Relaxed point defects in MgMoO4 (C2/m)

Each is one defect in a periodic cell, named by the atoms that it adds and removes. Nearby atoms may have rearranged, and its site needn't be the most stable one. Unless it was free, the lattice is the bulk crystal's, which may come from another functional.

Mg in place of one O atom (Mg17Mo16O63, atomic moments summing to 1.8 μB), loosely relaxed in r2SCAN:
96
Lattice="-8.2762 0 -6.6548 2.0125 -9.2765 -6.7479 -2.0125 -9.2765 6.7479" pbc="T T T"
O -6.661 -10.546 -11.379
Mg -4.839 -9.441 -11.052
O -6.122 -7.638 -10.997
O -5.941 -12.411 -9.344
Mg -4.78 -7.451 -9.282
O -5.328 -9.415 -9.088
Mo -5.309 -9.411 -7.233
O -4.807 -7.626 -7.244
O 0.715 -9.133 -7.059
O -4.495 -13.815 -6.971
O -4.526 -4.465 -6.946
O -4.319 -10.793 -6.807
Mg -3.328 -6.287 -6.771
Mg -8.172 -7.611 -6.726
Mg -8.141 -16.833 -6.62
O -7.019 -12.477 -6.576
Mg -2.897 -12.146 -6.632
O -1.95 -7.787 -6.6
O -7.007 -5.881 -6.617
O -6.957 -2.992 -6.399
O -6.846 -15.304 -6.28
O -6.963 -9.366 -6.343
O -1.479 -10.686 -6.214
Mo -0.874 -9.03 -6.053
Mo -6.14 -4.484 -6.052
Mo -6.043 -13.789 -6.003
O -3.398 -15.295 -4.793
O -3.423 -6.096 -4.714
O -3.181 -12.47 -4.604
O -8.521 -10.847 -4.578
O -8.374 -7.829 -4.606
O -3.263 -3.245 -4.615
Mg -1.787 -13.978 -4.318
O -5.823 -13.538 -4.259
Mg -6.979 -9.337 -4.269
O -0.404 -6.055 -4.251
Mg -1.886 -4.714 -4.337
O -5.946 -4.594 -4.313
O -5.397 -10.646 -4.097
O -1.007 -8.969 -4.148
O -5.319 -1.406 -4.099
O -0.197 -12.678 -3.984
O -5.431 -7.984 -4.018
O -5.379 -17.215 -3.853
Mo 0.359 -7.559 -3.935
Mo -4.122 -11.563 -3.364
Mo 0.975 -11.562 -3.353
Mo -3.994 -16.105 -3.286
Mo -9.253 -6.926 -3.313
Mo -4.229 -6.938 -3.329
Mo -4.056 -2.289 -3.309
O -8.184 -12.884 -2.552
O -2.959 -10.514 -2.642
O -8.088 -5.827 -2.641
O -2.829 -1.256 -2.643
O -2.829 -17.125 -2.504
O -3.008 -7.86 -2.518
O -2.585 -14.279 -2.41
O -2.387 -4.786 -2.379
Mg -6.33 -13.587 -2.305
O -7.522 -9.481 -2.327
Mg -6.49 -4.521 -2.347
Mg -1.474 -9.241 -2.244
O -5.402 -15.331 -2.103
O 0.097 -10.689 -2.059
O 0.105 -7.919 -2.121
O -5.068 -5.994 -2.04
O -4.842 -3.167 -1.953
O -4.829 -12.382 -1.904
Mo -2.237 -14.02 -0.675
Mo -7.333 -9.31 -0.591
Mo -2.153 -4.735 -0.638
O -1.44 -12.496 -0.417
O -6.526 -7.813 -0.279
O -1.394 -9.26 -0.189
O -1.269 -3.293 -0.244
O -1.262 -15.36 -0.137
O -6.406 -10.677 -0.068
O -1.342 -6.187 -0.15
Mg -0.076 -10.964 -0.013
Mg -5.206 -6.273 -0.019
Mg -0.13 -1.607 -0.018
Mg -5.07 -12.195 0.127
O -3.883 -7.808 0.221
O -3.813 -13.987 0.273
O -3.743 -4.651 0.285
O -3.779 -10.684 0.424
O -8.918 -9.279 0.381
Mo -2.972 -9.184 0.751
O -2.702 -9.058 2.48
O -2.342 -12.649 2.649
O -2.301 -6.052 2.632
Mo -1.068 -11.749 3.393
Mg -3.306 -9.175 4.385
O -1.85 -10.759 4.671
O -1.657 -7.825 4.748

Mg in place of one O atom (Mg17Mo16O63, charge +2), loosely relaxed in r2SCAN:
96
Lattice="-8.2762 0 -6.6548 2.0125 -9.2765 -6.7479 -2.0125 -9.2765 6.7479" pbc="T T T"
O -6.5 -10.603 -11.346
O -6.249 -7.729 -11.287
Mg -4.861 -9.263 -10.964
Mo -7.224 -11.585 -10
O -5.944 -12.551 -9.335
O -5.433 -9.478 -9.033
Mo -5.264 -9.293 -7.306
O 0.709 -9.271 -7.106
O -4.597 -7.717 -6.988
O -4.482 -4.585 -6.989
O -4.453 -13.918 -6.913
O -6.96 -5.968 -6.885
Mg -8.174 -16.903 -6.737
O -4.255 -10.585 -6.734
Mg -8.207 -7.719 -6.729
Mg -3.181 -6.305 -6.731
O -7.006 -15.26 -6.612
Mg -3.041 -12.193 -6.625
Mg -8.249 -11.001 -6.645
O -1.939 -7.899 -6.649
Mg -8.245 -1.597 -6.61
O -6.834 -12.404 -6.52
O -6.89 -9.352 -6.413
O -6.868 -3.118 -6.359
O -1.565 -10.773 -6.282
Mo -6.083 -13.892 -6.064
Mo -0.884 -9.162 -6.137
Mo -6.077 -4.622 -6.09
O -8.376 -7.877 -4.706
O -3.301 -6.068 -4.672
O -3.42 -3.204 -4.708
O -3.264 -15.302 -4.618
O -3.236 -12.526 -4.56
O -8.3 -10.979 -4.428
O -5.957 -4.873 -4.375
O -5.999 -13.929 -4.299
Mg -6.9 -9.303 -4.253
O -0.807 -9.053 -4.255
Mo 0.341 -7.417 -4.252
Mg -1.937 -4.564 -4.335
Mg -1.696 -13.957 -4.211
O -5.352 -17.175 -4.065
O -5.368 -7.957 -4.067
O -0.166 -12.609 -4.033
O -5.342 -10.612 -4.033
O -5.31 -1.28 -4.015
O -0.352 -5.755 -3.91
Mo -4.12 -16.215 -3.323
Mo -4.075 -11.55 -3.308
Mo -9.207 -6.994 -3.348
Mo -4.15 -6.963 -3.339
Mo -4.104 -2.291 -3.297
O -2.909 -17.225 -2.603
O -2.848 -10.579 -2.569
O -2.911 -7.919 -2.595
O -7.999 -5.987 -2.626
O -2.815 -1.348 -2.61
O -8.501 -13.362 -2.523
Mg -6.348 -13.819 -2.353
O -2.471 -4.319 -2.379
Mg -1.326 -9.257 -2.331
O -7.518 -9.061 -2.336
O 0.192 -7.741 -2.299
Mg -6.458 -4.637 -2.344
O -2.135 -14.233 -2.168
O -4.995 -15.305 -2.013
O -4.895 -12.477 -1.989
O 0.178 -10.715 -2.029
O -4.927 -6.032 -2
Mg 0.419 -5.715 -2.039
O -4.984 -3.164 -1.981
Mo -2.19 -4.544 -0.665
Mo -7.294 -9.228 -0.604
O -1.168 -5.995 -0.618
Mo -2.1 -14.108 -0.425
O -6.501 -10.745 -0.31
O -1.311 -9.307 -0.23
O -1.228 -3.198 -0.179
O -6.371 -7.861 -0.071
O -1.212 -12.676 -0.023
Mg -5.117 -12.174 0.037
Mg -5.104 -6.283 0.071
O -1.46 -15.619 0.317
O -3.765 -13.916 0.291
O -3.841 -10.633 0.257
O -8.883 -9.234 0.348
O -3.697 -7.738 0.264
O -3.709 -4.621 0.332
Mo -2.922 -9.228 0.688
O -2.673 -9.252 2.422
O -2.129 -6.005 2.532
O -2.454 -12.405 2.6
Mo -1.039 -11.864 3.403
Mg -3.338 -9.233 4.317
O -1.824 -7.826 4.649
O -1.617 -10.841 4.724

Mg in place of one O atom (Mg17Mo16O63, charge -1, atomic moments summing to 2.6 μB), loosely relaxed in r2SCAN:
96
Lattice="-8.2762 0 -6.6548 2.0125 -9.2765 -6.7479 -2.0125 -9.2765 6.7479" pbc="T T T"
O -6.214 -7.708 -11.37
O -6.502 -10.563 -11.346
Mg -4.863 -9.236 -10.994
Mo -7.22 -11.547 -10
O -5.923 -12.522 -9.367
O -5.456 -9.434 -9.062
Mo -5.279 -9.32 -7.322
O 0.713 -9.215 -7.085
O -4.482 -7.831 -6.959
O -6.797 -6.082 -7.002
O -4.49 -4.632 -7.036
O -4.44 -13.906 -6.919
O -4.347 -10.691 -6.805
Mg -8.195 -16.878 -6.711
Mg -8.166 -7.648 -6.725
Mg -3.206 -6.26 -6.734
O -6.881 -15.347 -6.575
Mg -2.979 -12.154 -6.627
Mg -8.232 -10.983 -6.581
O -1.868 -7.767 -6.638
Mg -8.249 -1.587 -6.644
O -6.878 -12.469 -6.52
O -6.883 -9.338 -6.388
O -6.922 -3.093 -6.356
O -1.618 -10.694 -6.252
Mo -0.87 -9.071 -6.083
Mo -6.053 -13.918 -6.043
Mo -6.127 -4.608 -6.009
O -8.395 -7.844 -4.69
O -3.281 -6.088 -4.668
O -3.398 -3.248 -4.688
O -3.265 -15.303 -4.643
O -3.272 -12.495 -4.596
O -8.258 -10.93 -4.443
O -5.967 -13.937 -4.276
Mg -1.712 -13.903 -4.275
Mg -6.922 -9.308 -4.253
O -5.92 -5.028 -4.286
Mg -1.836 -4.661 -4.336
O -0.855 -9.225 -4.159
O -5.429 -7.925 -4.092
Mo 0.354 -7.648 -4.122
O -5.289 -17.233 -4.049
O -0.158 -12.579 -4.032
O -5.302 -10.562 -4.008
O -5.339 -1.332 -4.026
O -0.251 -5.893 -3.925
Mo -4.208 -6.934 -3.362
Mo -4.078 -16.225 -3.325
Mo -4.087 -11.57 -3.291
Mo -9.222 -6.969 -3.329
Mo -4.099 -2.321 -3.313
O -2.823 -17.19 -2.618
O -8.47 -13.376 -2.562
O -3.015 -7.96 -2.626
O -8.028 -5.959 -2.584
O -2.836 -1.332 -2.644
O -2.862 -10.644 -2.485
O -2.416 -4.397 -2.406
O -2.304 -13.961 -2.322
Mg -6.43 -13.861 -2.32
Mg -1.384 -9.272 -2.261
O -7.486 -9.058 -2.331
Mg -6.445 -4.641 -2.349
O 0.059 -7.805 -2.144
O -4.97 -15.326 -2.035
O -4.965 -12.483 -2.008
O 0.214 -10.725 -1.982
O -4.94 -6.051 -1.958
Mg 0.482 -5.738 -2.031
O -4.949 -3.186 -1.97
Mo -2.166 -4.51 -0.659
Mo -2.148 -13.94 -0.569
Mo -7.279 -9.226 -0.597
O -1.109 -5.938 -0.511
O -6.492 -10.741 -0.287
O -1.335 -9.343 -0.178
O -1.338 -3.05 -0.219
O -1.311 -15.388 -0.083
O -1.288 -12.501 -0.114
O -6.352 -7.858 -0.058
Mg -5.196 -12.269 0.044
Mg -5.071 -6.27 0.069
O -3.773 -13.908 0.284
O -3.891 -10.673 0.28
O -8.864 -9.237 0.337
O -3.701 -7.772 0.259
O -3.714 -4.614 0.359
Mo -2.951 -9.275 0.706
O -2.715 -9.259 2.437
O -2.462 -12.473 2.609
O -2.182 -5.986 2.595
Mo -1.038 -11.852 3.394
Mg -3.293 -9.298 4.361
O -1.708 -10.779 4.701
O -1.789 -7.844 4.656

Mg in place of one O atom (Mg17Mo16O63, charge +1, atomic moments summing to 0.9 μB), loosely relaxed in r2SCAN:
96
Lattice="-8.2762 0 -6.6548 2.0125 -9.2765 -6.7479 -2.0125 -9.2765 6.7479" pbc="T T T"
O -6.217 -7.724 -11.352
O -6.482 -10.611 -11.341
Mg -4.879 -9.224 -10.966
Mo -7.225 -11.575 -9.996
O -5.946 -12.547 -9.328
O -5.432 -9.496 -9.031
Mo -5.277 -9.284 -7.306
O 0.734 -9.265 -7.121
O -4.643 -7.69 -7
O -4.487 -4.59 -6.993
O -4.448 -13.909 -6.915
O -6.981 -5.947 -6.887
Mg -8.22 -7.729 -6.758
Mg -8.173 -16.906 -6.698
O -4.252 -10.555 -6.716
O -1.986 -7.909 -6.732
Mg -3.177 -6.315 -6.736
O -7.009 -15.231 -6.642
Mg -2.992 -12.129 -6.606
Mg -8.258 -11.015 -6.636
Mg -8.258 -1.577 -6.608
O -6.814 -12.381 -6.515
O -6.897 -9.364 -6.403
O -6.862 -3.1 -6.367
O -1.534 -10.76 -6.24
Mo -6.078 -13.88 -6.071
Mo -0.872 -9.102 -6.14
Mo -6.086 -4.611 -6.098
O -8.384 -7.875 -4.715
O -3.312 -6.078 -4.673
O -3.414 -3.226 -4.7
O -3.263 -15.287 -4.629
O -3.239 -12.513 -4.55
O -8.302 -10.98 -4.431
O -5.964 -4.858 -4.379
O -6 -13.932 -4.305
Mg -6.91 -9.307 -4.263
Mo 0.303 -7.525 -4.265
Mg -1.897 -4.615 -4.332
Mg -1.696 -13.945 -4.212
O -0.83 -9.141 -4.227
O -5.318 -17.184 -4.072
O -5.393 -7.946 -4.073
O -0.158 -12.612 -4.027
O -5.342 -10.6 -4.015
O -5.309 -1.277 -4.022
O -0.327 -5.779 -3.906
Mo -4.103 -16.207 -3.327
Mo -4.079 -11.546 -3.292
Mo -9.2 -6.988 -3.349
Mo -4.166 -6.964 -3.343
Mo -4.098 -2.289 -3.306
O -2.874 -17.206 -2.627
O -2.948 -7.937 -2.592
O -7.983 -5.98 -2.641
O -2.803 -1.342 -2.637
O -8.483 -13.353 -2.517
O -2.86 -10.588 -2.524
Mg -6.357 -13.829 -2.359
O -2.469 -4.33 -2.38
Mg -1.324 -9.253 -2.317
O -7.512 -9.066 -2.346
Mg -6.451 -4.618 -2.343
O -2.159 -14.217 -2.188
O 0.142 -7.762 -2.217
Mg 0.4 -5.765 -2.067
O -4.998 -15.305 -2.024
O -4.907 -12.484 -1.987
O 0.177 -10.73 -2.01
O -4.934 -6.022 -2.002
O -4.975 -3.146 -1.973
Mo -2.188 -4.53 -0.661
Mo -7.276 -9.232 -0.613
O -1.192 -5.987 -0.576
Mo -2.109 -14.115 -0.438
O -6.475 -10.747 -0.32
O -1.327 -9.335 -0.208
O -1.217 -3.186 -0.186
O -6.362 -7.854 -0.085
O -1.199 -12.697 -0.014
Mg -5.11 -12.2 0.046
Mg -5.098 -6.268 0.066
O -1.485 -15.634 0.261
O -3.778 -13.92 0.288
O -3.851 -10.644 0.29
O -8.854 -9.25 0.333
O -3.701 -7.742 0.271
O -3.712 -4.605 0.337
Mo -2.93 -9.235 0.707
O -2.671 -9.244 2.438
O -2.135 -6.002 2.544
O -2.452 -12.409 2.61
Mo -1.034 -11.871 3.406
Mg -3.322 -9.232 4.338
O -1.612 -10.839 4.72
O -1.796 -7.819 4.656

Mg in place of one O atom (Mg17Mo16O63, charge +3, atomic moments summing to 0.9 μB), loosely relaxed in r2SCAN:
96
Lattice="-8.2762 0 -6.6548 2.0125 -9.2765 -6.7479 -2.0125 -9.2765 6.7479" pbc="T T T"
O -6.522 -10.694 -11.387
O -6.236 -7.835 -11.429
Mg -4.827 -9.494 -11.115
Mo -7.242 -11.584 -9.99
O -6.078 -5.933 -9.622
O -5.94 -12.483 -9.275
O -5.483 -9.331 -9.166
Mo -5.284 -9.274 -7.411
O 0.66 -9.225 -7.014
O -4.507 -7.774 -7.026
O -4.534 -4.626 -7.009
O -4.436 -13.841 -6.947
O -4.346 -10.655 -6.919
Mg -8.134 -16.992 -6.776
Mg -3.184 -6.298 -6.758
O -6.954 -12.487 -6.66
Mg -3 -12.149 -6.679
O -1.818 -7.811 -6.604
Mg -8.229 -7.599 -6.603
O -6.876 -9.27 -6.484
O -7.075 -5.873 -6.513
O -6.845 -2.963 -6.495
O -6.764 -15.429 -6.363
O -1.677 -10.645 -6.182
Mo -6.037 -13.825 -6.125
Mo -6.109 -4.516 -6.06
Mo -0.87 -9.123 -6.011
O -8.349 -10.735 -4.75
O -3.319 -15.314 -4.706
O -3.274 -12.538 -4.65
O -3.377 -6.08 -4.697
O -3.236 -3.238 -4.666
O -8.363 -7.857 -4.586
Mg -6.809 -15.806 -4.29
O -6.045 -13.881 -4.327
Mg -1.718 -13.923 -4.29
Mg -6.871 -9.316 -4.298
O -0.507 -8.806 -4.279
Mg -1.849 -4.717 -4.335
O -5.893 -4.568 -4.328
O -0.333 -6.083 -4.152
O -5.365 -17.115 -4.105
O -5.361 -10.671 -4.108
O -5.346 -7.98 -4.05
O -0.191 -12.623 -3.981
O -5.205 -1.311 -4.031
Mo 0.88 -7.074 -3.476
Mo -4.08 -11.571 -3.365
Mo -4.018 -16.207 -3.321
Mo -4.156 -6.959 -3.326
Mo -9.204 -6.911 -3.301
Mo -4.01 -2.336 -3.304
O -2.824 -17.258 -2.656
O -2.829 -10.56 -2.713
O -2.895 -7.896 -2.592
O -8.028 -5.885 -2.532
O -2.755 -1.399 -2.546
O -2.366 -14.265 -2.383
O -8.013 -12.065 -2.36
Mg -1.357 -9.212 -2.401
O -2.411 -4.734 -2.391
Mg -6.43 -4.581 -2.376
Mg -6.595 -13.588 -2.332
O -7.434 -9.316 -2.288
O -4.992 -15.319 -2.107
O 0.164 -10.611 -2.093
O -4.86 -12.512 -2.035
O 0.234 -7.775 -1.988
O -5.026 -6.098 -1.968
O -4.872 -3.211 -1.982
Mo -7.928 -10.448 -1.067
Mo -2.158 -4.756 -0.655
Mo -2.124 -14.042 -0.647
O -1.327 -12.527 -0.362
O -6.485 -11.006 -0.311
O -1.426 -9.258 -0.264
O -1.434 -6.266 -0.223
O -1.217 -3.38 -0.19
O -1.164 -15.386 -0.097
Mg -0.024 -10.924 -0.098
Mg -5.034 -12.349 0.035
Mg -4.975 -6.218 0.045
Mg -0.217 -1.718 0.043
O -3.783 -10.792 0.135
O -8.836 -9.48 0.24
O -3.735 -14.018 0.264
O -3.73 -4.625 0.304
O -4.021 -7.977 0.435
Mo -2.989 -9.372 0.676
O -2.611 -9.695 2.414
O -2.18 -6.001 2.57
O -2.279 -12.705 2.692
Mo -1.196 -11.449 3.14
Mg -3.274 -9.295 4.337
O -1.792 -7.858 4.622
O -1.679 -10.633 4.829

Mg in place of one O atom (Mg17Mo16O63, charge +4), loosely relaxed in r2SCAN:
96
Lattice="-8.2762 0 -6.6548 2.0125 -9.2765 -6.7479 -2.0125 -9.2765 6.7479" pbc="T T T"
O -6.491 -10.699 -11.397
O -6.239 -7.835 -11.436
Mg -4.824 -9.479 -11.076
Mo -7.239 -11.584 -10.002
O -6.059 -5.95 -9.617
O -5.951 -12.477 -9.259
O -5.494 -9.324 -9.151
Mo -5.291 -9.28 -7.398
O -4.435 -13.822 -6.957
O 0.668 -9.214 -7.015
O -4.541 -7.77 -6.999
O -4.547 -4.608 -6.991
O -4.331 -10.646 -6.918
Mg -8.149 -16.955 -6.777
Mg -2.992 -12.151 -6.682
Mg -3.199 -6.311 -6.739
O -6.97 -12.486 -6.65
O -1.835 -7.816 -6.608
Mg -8.221 -7.607 -6.605
O -6.833 -2.871 -6.632
O -6.893 -9.303 -6.468
O -7.092 -5.826 -6.519
O -6.759 -15.424 -6.378
O -1.655 -10.65 -6.183
Mo -6.033 -13.819 -6.135
Mo -6.137 -4.459 -6.1
Mo -0.873 -9.117 -6.013
O -8.418 -10.799 -4.763
O -3.341 -15.31 -4.718
O -3.4 -6.072 -4.681
O -3.202 -3.223 -4.656
O -3.269 -12.535 -4.644
O -8.369 -7.883 -4.584
O -5.947 -4.457 -4.376
Mg -6.812 -15.808 -4.317
O -6.035 -13.891 -4.337
Mg -1.72 -13.921 -4.295
Mg -6.859 -9.315 -4.32
O -0.512 -8.795 -4.283
Mg -1.847 -4.727 -4.333
O -5.365 -17.103 -4.084
O -5.405 -10.712 -4.134
O -0.314 -6.059 -4.136
O -0.18 -12.629 -3.993
O -5.339 -8.012 -4.011
O -5.198 -1.305 -4.047
Mo 0.888 -7.076 -3.469
Mo -4.099 -11.569 -3.375
Mo -4.028 -16.174 -3.311
Mo -4.151 -6.97 -3.309
Mo -9.203 -6.909 -3.31
Mo -4.002 -2.32 -3.306
O -2.837 -17.229 -2.651
O -2.872 -10.525 -2.735
O -2.876 -7.873 -2.561
O -8.014 -5.884 -2.564
O -2.759 -1.375 -2.535
O -2.407 -14.301 -2.4
O -8.04 -12.157 -2.425
Mg -1.363 -9.21 -2.41
O -2.362 -4.717 -2.385
Mg -6.43 -4.563 -2.382
Mg -6.518 -13.681 -2.332
O -7.498 -9.476 -2.329
O -5.028 -15.3 -2.091
O 0.151 -10.607 -2.12
O -4.862 -12.501 -2.021
O 0.241 -7.78 -1.984
O -5.028 -6.088 -1.97
O -4.862 -3.208 -1.996
Mo -7.93 -10.469 -0.973
Mo -2.146 -14.047 -0.669
Mo -2.146 -4.783 -0.644
O -1.353 -12.526 -0.414
O -6.455 -10.968 -0.271
O -1.423 -9.277 -0.25
O -1.443 -6.304 -0.223
O -1.173 -15.372 -0.103
Mg -0.033 -10.949 -0.146
O -1.175 -3.439 -0.143
Mg -5.003 -12.348 0.047
Mg -4.964 -6.225 0.049
Mg -0.292 -1.725 0.047
O -3.766 -10.781 0.167
O -8.785 -9.422 0.241
O -3.74 -14.025 0.273
O -3.725 -4.633 0.299
O -3.978 -7.987 0.507
Mo -2.953 -9.384 0.726
O -2.551 -9.752 2.473
O -2.175 -12.663 2.628
O -2.186 -6.009 2.565
Mo -1.14 -11.44 3.207
Mg -3.307 -9.25 4.343
O -1.776 -7.859 4.623
O -1.729 -10.649 4.81

Mg in place of one O atom (Mg17Mo16O63, charge -4), loosely relaxed in r2SCAN:
96
Lattice="-8.2762 0 -6.6548 2.0125 -9.2765 -6.7479 -2.0125 -9.2765 6.7479" pbc="T T T"
O -6.336 -10.711 -11.498
O -6.355 -7.856 -11.49
Mg -4.891 -9.275 -11.105
Mo -7.225 -11.461 -10.053
Mo -7.21 -7.098 -10.032
O -5.966 -12.448 -9.33
O -5.953 -6.107 -9.311
O -5.688 -9.258 -9.189
Mo -5.316 -9.281 -7.431
O -4.436 -10.743 -7.064
O 0.671 -9.278 -7.033
O -4.412 -7.84 -7.04
O -4.517 -13.885 -6.948
O -4.517 -4.677 -6.939
Mg -3.116 -12.237 -6.692
Mg -3.109 -6.332 -6.679
Mg -8.229 -10.896 -6.614
Mg -8.234 -7.663 -6.612
O -7.151 -3.438 -6.561
O -7.117 -15.159 -6.506
O -1.758 -10.751 -6.418
O -6.842 -9.282 -6.378
O -1.738 -7.803 -6.379
O -6.838 -12.331 -6.335
O -6.816 -6.248 -6.347
Mo -6.091 -13.857 -5.985
Mo -0.895 -9.289 -6.001
Mo -6.103 -4.706 -6.005
O -3.301 -12.473 -4.703
O -3.302 -6.081 -4.693
O -3.307 -15.276 -4.583
O -8.399 -10.698 -4.609
O -8.387 -7.839 -4.616
O -3.291 -3.267 -4.562
Mg -1.773 -13.832 -4.302
Mg -1.761 -4.736 -4.293
O -5.898 -4.542 -4.255
O -5.86 -14.01 -4.233
Mg -6.827 -9.27 -4.169
O -0.533 -9.323 -4.239
O -0.184 -12.489 -4.117
O -0.169 -6.071 -4.094
O -5.283 -10.648 -4.036
O -5.269 -7.916 -4.034
O -5.476 -17.166 -3.912
O -5.429 -1.332 -3.908
Mo -4.187 -16.176 -3.297
Mo -4.074 -11.642 -3.271
Mo -4.065 -6.92 -3.263
Mo -4.163 -2.348 -3.285
O -2.959 -17.196 -2.591
O -8.031 -12.632 -2.59
O -2.827 -10.627 -2.586
O -2.822 -7.946 -2.586
O -8.036 -5.932 -2.564
O -2.932 -1.342 -2.57
O -2.47 -13.548 -2.406
O -2.461 -5.027 -2.404
Mg -6.501 -13.92 -2.311
Mg -1.294 -9.291 -2.347
Mg -6.516 -4.634 -2.321
O -7.189 -9.299 -2.226
O 0.178 -10.717 -1.973
O 0.168 -7.851 -1.972
O -5.023 -6.103 -1.952
O -4.909 -15.253 -1.92
O -5.019 -12.454 -1.945
O -4.911 -3.294 -1.943
Mg -9.009 -9.24 -1.783
Mo -2.242 -13.765 -0.65
Mo -2.23 -4.777 -0.65
O -1.503 -15.316 -0.366
O -1.51 -3.208 -0.41
Mo -6.982 -9.315 -0.265
O -1.369 -9.288 -0.217
O -1.277 -12.421 -0.097
O -1.247 -6.102 -0.084
Mg -0.132 -16.676 -0.017
Mg -0.117 -1.866 -0.034
Mg -5.178 -12.285 0.119
Mg -5.175 -6.281 0.112
O -6.634 -11.004 0.187
O -3.86 -10.711 0.249
O -6.549 -7.652 0.201
O -3.807 -13.856 0.338
O -3.802 -7.803 0.257
O -3.802 -4.694 0.323
Mo -2.976 -9.273 0.706
O -2.765 -9.282 2.471
O -2.388 -12.561 2.604
O -2.436 -6.032 2.591
Mo -1.023 -11.689 3.3
Mo -1.033 -6.85 3.292
Mg -3.503 -9.248 4.361
O -1.893 -10.749 4.737
O -1.927 -7.763 4.755

Mg in place of one Mo atom (Mg17Mo15O64, charge -4), loosely relaxed in r2SCAN:
96
Lattice="-8.2762 0 -6.6548 2.0125 -9.2765 -6.7479 -2.0125 -9.2765 6.7479" pbc="T T T"
O -6.578 -10.693 -11.36
Mg -5.428 -8.288 -10.716
O -5.765 -6.579 -9.882
O -5.982 -12.534 -9.338
O -5.473 -9.432 -9.031
Mo -5.261 -9.303 -7.302
O 0.758 -9.423 -7.198
O -4.603 -4.754 -7.023
O -4.493 -13.991 -6.917
O -4.38 -7.849 -6.924
O -4.367 -10.709 -6.795
Mg -3.027 -6.33 -6.676
Mg -2.878 -12.054 -6.605
Mg -8.256 -11 -6.594
Mg -8.198 -1.601 -6.594
O -6.919 -12.545 -6.46
O -1.528 -10.558 -6.545
O -7.059 -6.001 -6.507
O -6.868 -9.284 -6.397
O -6.913 -15.479 -6.339
O -1.607 -7.772 -6.315
O -6.87 -3.137 -6.302
Mo -6.071 -13.995 -5.992
Mo -6.098 -4.66 -5.988
Mo -0.622 -9.154 -5.872
O 1.044 -8.1 -5.109
O -8.482 -7.819 -4.678
O -3.464 -3.28 -4.728
O -3.208 -15.282 -4.562
O -3.222 -12.429 -4.575
O -3.294 -6.081 -4.638
O -8.323 -10.773 -4.506
Mg -1.837 -4.572 -4.435
O -5.795 -13.933 -4.265
Mg -6.927 -9.246 -4.251
O -0.911 -9.628 -4.193
O -5.865 -4.804 -4.237
O -5.367 -17.148 -4.101
O -5.521 -7.793 -4.142
O -0.238 -12.621 -3.959
O -5.273 -10.495 -3.986
O -5.19 -1.22 -3.98
Mg -1.833 -13.854 -3.905
Mg 0.625 -6.724 -3.69
Mo -4.24 -6.917 -3.351
Mo -4.106 -16.258 -3.321
Mo -9.279 -11.716 -3.276
Mo 0.988 -11.557 -3.324
Mo -9.266 -6.954 -3.302
Mo -4.093 -2.333 -3.317
Mo -4.116 -11.574 -3.227
O -2.915 -17.339 -2.655
O -8.276 -13.017 -2.675
O -3.143 -8.043 -2.651
O -2.705 -1.506 -2.668
O -8.04 -5.958 -2.553
Mg -6.744 -14.397 -2.493
O -2.926 -10.628 -2.391
Mg -1.342 -9.164 -2.354
O -2.302 -4.7 -2.403
O -7.402 -9.042 -2.282
Mg -6.478 -4.598 -2.287
O -0.224 -7.599 -2.147
O -4.942 -15.43 -1.977
O -2.494 -13.708 -2.014
O -5.113 -12.451 -2.047
O -4.971 -3.174 -1.954
O 0.224 -10.696 -1.933
O -4.973 -6.044 -1.942
O -1.093 -15.366 -0.631
Mo -2.154 -4.601 -0.638
Mo -7.301 -9.197 -0.526
Mo -2.116 -14.006 -0.205
O -6.56 -10.736 -0.189
O -1.379 -9.362 -0.181
Mg -0.049 -7.549 -0.231
O -1.194 -3.209 -0.241
Mg -0.095 -16.958 -0.107
Mg -5.218 -12.291 -0.042
O -6.343 -7.844 0.014
O -1.414 -6.042 -0.05
O -1.301 -12.479 0.126
Mg -5.059 -6.238 0.121
O -3.99 -13.861 0.211
O -3.756 -4.527 0.249
O -3.951 -10.674 0.28
O -8.895 -9.144 0.344
O -3.733 -7.785 0.286
Mo -2.977 -9.3 0.698
O -2.158 -14.692 1.685
O -2.737 -9.331 2.436
O -2.507 -12.31 2.763
O -2.302 -5.979 2.753
Mg -3.346 -9.352 4.347
O -1.751 -7.969 4.605
O -1.484 -10.751 4.785
